Relaxed structures: monolayer PtTe2 on Pd(111)

The learned potential PET-MAD placed the sheet on the contact. DFT then relaxed the sheet and the contact's outer planes.

The sheet on a slab of the contact (Pd76Pt9Te18), relaxed in r2SCAN+rVV10:
103
Lattice="11.8758 0 0 -5.9379 10.2847 0 0 0 26.1095" pbc="T T F"
Pd 0 0 7.02
Pd 4.688 0.541 7.02
Pd 9.376 1.083 7.02
Pd 2.188 1.624 7.02
Pd 6.875 2.165 7.02
Pd -0.313 2.707 7.02
Pd 4.375 3.248 7.02
Pd 9.063 3.789 7.02
Pd 1.875 4.33 7.02
Pd 6.563 4.872 7.02
Pd -0.625 5.413 7.02
Pd 4.063 5.954 7.02
Pd -3.125 6.496 7.02
Pd 1.563 7.037 7.02
Pd 6.25 7.578 7.02
Pd -0.938 8.12 7.02
Pd 3.75 8.661 7.02
Pd -3.438 9.202 7.02
Pd 1.25 9.743 7.02
Pd 3.125 0.361 9.304
Pd 7.813 0.902 9.304
Pd 0.625 1.444 9.304
Pd 5.313 1.985 9.304
Pd 10.001 2.526 9.304
Pd 2.813 3.067 9.304
Pd 7.5 3.609 9.304
Pd 0.312 4.15 9.304
Pd 5 4.691 9.304
Pd -2.188 5.233 9.304
Pd 2.5 5.774 9.304
Pd 7.188 6.315 9.304
Pd 0 6.856 9.304
Pd 4.688 7.398 9.304
Pd -2.5 7.939 9.304
Pd 2.188 8.48 9.304
Pd -5 9.022 9.304
Pd -0.313 9.563 9.304
Pd 4.375 10.104 9.304
Pd 1.563 0.18 11.578
Pd 6.25 0.722 11.578
Pd 10.938 1.263 11.578
Pd 3.75 1.804 11.578
Pd 8.438 2.346 11.578
Pd 1.25 2.887 11.578
Pd 5.938 3.428 11.578
Pd -1.25 3.97 11.578
Pd 3.438 4.511 11.578
Pd 8.125 5.052 11.578
Pd 0.938 5.593 11.578
Pd 5.625 6.135 11.578
Pd -1.563 6.676 11.578
Pd 3.125 7.217 11.578
Pd -4.063 7.759 11.578
Pd 0.625 8.3 11.578
Pd 5.313 8.841 11.578
Pd -1.875 9.383 11.578
Pd 2.813 9.924 11.578
Pd 4.687 0.54 13.81
Pd 9.384 1.095 13.822
Pd 1.858 4.33 13.822
Pd 6.545 4.885 13.813
Pd -3.118 6.48 13.821
Pd 1.584 7.043 13.812
Pd 5.933 10.261 13.812
Pd 2.168 1.594 13.937
Pd 6.859 2.195 13.936
Pd -0.316 2.701 13.907
Pd 4.344 3.247 13.941
Pd 9.06 3.793 13.907
Pd -0.62 5.411 13.909
Pd 4.048 5.95 13.902
Pd 6.259 7.566 13.904
Pd -0.904 8.116 13.936
Pd 3.754 8.673 13.904
Pd -3.424 9.174 13.942
Pd 1.265 9.768 13.941
Te -1.253 3.962 16.105
Te 4.684 7.39 16.097
Te 8.573 0.496 16.173
Te 0.732 0.564 16.18
Te 2.772 3.92 16.175
Te 6.69 3.943 16.18
Te 0.696 7.378 16.179
Te -3.229 7.467 16.176
Te 4.686 0.534 16.314
Pt 2.703 1.68 17.649
Pt 6.67 1.678 17.648
Pt 10.604 1.674 17.57
Pt 0.739 5.088 17.571
Pt 4.71 5.112 17.578
Pt 8.653 5.123 17.572
Pt -1.254 8.528 17.648
Pt 2.7 8.507 17.577
Pt 6.645 8.549 17.578
Te 0.707 2.834 19.004
Te 8.668 2.828 19.003
Te 4.698 2.851 19.048
Te -1.255 6.223 19.004
Te 2.721 6.239 18.986
Te 6.665 6.263 18.987
Te 0.748 9.649 19.046
Te -3.266 9.669 19.047
Te 4.671 9.667 18.985

The sheet on a slab of the contact (Pd95Pt9Te18), relaxed in r2SCAN+rVV10:
122
Lattice="11.8758 0 0 -5.9379 10.2847 0 0 0 28.3889" pbc="T T F"
Pd 1.563 0.18 7.022
Pd 6.25 0.722 7.022
Pd 10.938 1.263 7.022
Pd 3.75 1.804 7.022
Pd 8.438 2.346 7.022
Pd 1.25 2.887 7.022
Pd 5.938 3.428 7.022
Pd -1.25 3.97 7.022
Pd 3.438 4.511 7.022
Pd 8.125 5.052 7.022
Pd 0.938 5.593 7.022
Pd 5.625 6.135 7.022
Pd -1.563 6.676 7.022
Pd 3.125 7.217 7.022
Pd -4.063 7.759 7.022
Pd 0.625 8.3 7.022
Pd 5.313 8.841 7.022
Pd -1.875 9.383 7.022
Pd 2.813 9.924 7.022
Pd 0 0 9.306
Pd 4.688 0.541 9.306
Pd 9.376 1.083 9.306
Pd 2.188 1.624 9.306
Pd 6.875 2.165 9.306
Pd -0.313 2.707 9.306
Pd 4.375 3.248 9.306
Pd 9.063 3.789 9.306
Pd 1.875 4.33 9.306
Pd 6.563 4.872 9.306
Pd -0.625 5.413 9.306
Pd 4.063 5.954 9.306
Pd -3.125 6.496 9.306
Pd 1.563 7.037 9.306
Pd 6.25 7.578 9.306
Pd -0.938 8.12 9.306
Pd 3.75 8.661 9.306
Pd -3.438 9.202 9.306
Pd 1.25 9.743 9.306
Pd 3.125 0.361 11.576
Pd 7.813 0.902 11.576
Pd 0.625 1.444 11.576
Pd 5.313 1.985 11.576
Pd 10.001 2.526 11.576
Pd 2.813 3.067 11.576
Pd 7.5 3.609 11.576
Pd 0.312 4.15 11.576
Pd 5 4.691 11.576
Pd -2.188 5.233 11.576
Pd 2.5 5.774 11.576
Pd 7.188 6.315 11.576
Pd 0 6.856 11.576
Pd 4.688 7.398 11.576
Pd -2.5 7.939 11.576
Pd 2.188 8.48 11.576
Pd -5 9.022 11.576
Pd -0.313 9.563 11.576
Pd 4.375 10.104 11.576
Pd 1.563 0.18 13.853
Pd 6.25 0.722 13.853
Pd 10.938 1.263 13.853
Pd 3.75 1.804 13.853
Pd 8.438 2.346 13.853
Pd 1.25 2.887 13.853
Pd 5.938 3.428 13.853
Pd -1.25 3.97 13.853
Pd 3.438 4.511 13.853
Pd 8.125 5.052 13.853
Pd 0.938 5.593 13.853
Pd 5.625 6.135 13.853
Pd -1.563 6.676 13.853
Pd 3.125 7.217 13.853
Pd -4.063 7.759 13.853
Pd 0.625 8.3 13.853
Pd 5.313 8.841 13.853
Pd -1.875 9.383 13.853
Pd 2.813 9.924 13.853
Pd 9.36 1.082 16.097
Pd 2.172 1.639 16.087
Pd 4.384 3.235 16.097
Pd 9.084 3.795 16.087
Pd 1.557 7.015 16.086
Pd 6.25 7.578 16.084
Pd -0.931 8.133 16.098
Pd 11.846 -0.001 16.221
Pd 4.686 0.545 16.181
Pd 6.88 2.164 16.183
Pd -0.326 2.704 16.182
Pd 1.884 4.319 16.184
Pd 6.597 4.869 16.225
Pd -0.62 5.426 16.184
Pd 4.078 5.929 16.221
Pd -3.111 6.521 16.22
Pd 3.73 8.633 16.226
Pd -3.452 9.233 16.225
Pd 1.247 9.74 16.181
Te 6.247 0.716 18.375
Te 10.277 0.673 18.446
Te 0.309 4.145 18.373
Te 4.269 4.228 18.447
Te -1.744 7.532 18.445
Te 2.315 0.702 18.453
Te 8.2 4.127 18.453
Te 2.288 7.603 18.454
Te 6.247 7.572 18.588
Pt 8.239 1.836 19.848
Pt 4.28 1.881 19.848
Pt 0.283 8.715 19.848
Pt 0.333 1.864 19.858
Pt -1.679 5.263 19.858
Pt 2.272 5.306 19.859
Pt 6.251 5.281 19.92
Pt -3.647 8.722 19.92
Pt 4.261 8.715 19.92
Te -1.656 2.993 21.261
Te 2.288 3.018 21.262
Te 6.247 2.978 21.275
Te -3.63 6.408 21.324
Te 0.294 6.422 21.262
Te 4.239 6.424 21.325
Te -5.62 9.886 21.324
Te -1.651 9.87 21.274
Te 2.268 9.869 21.274
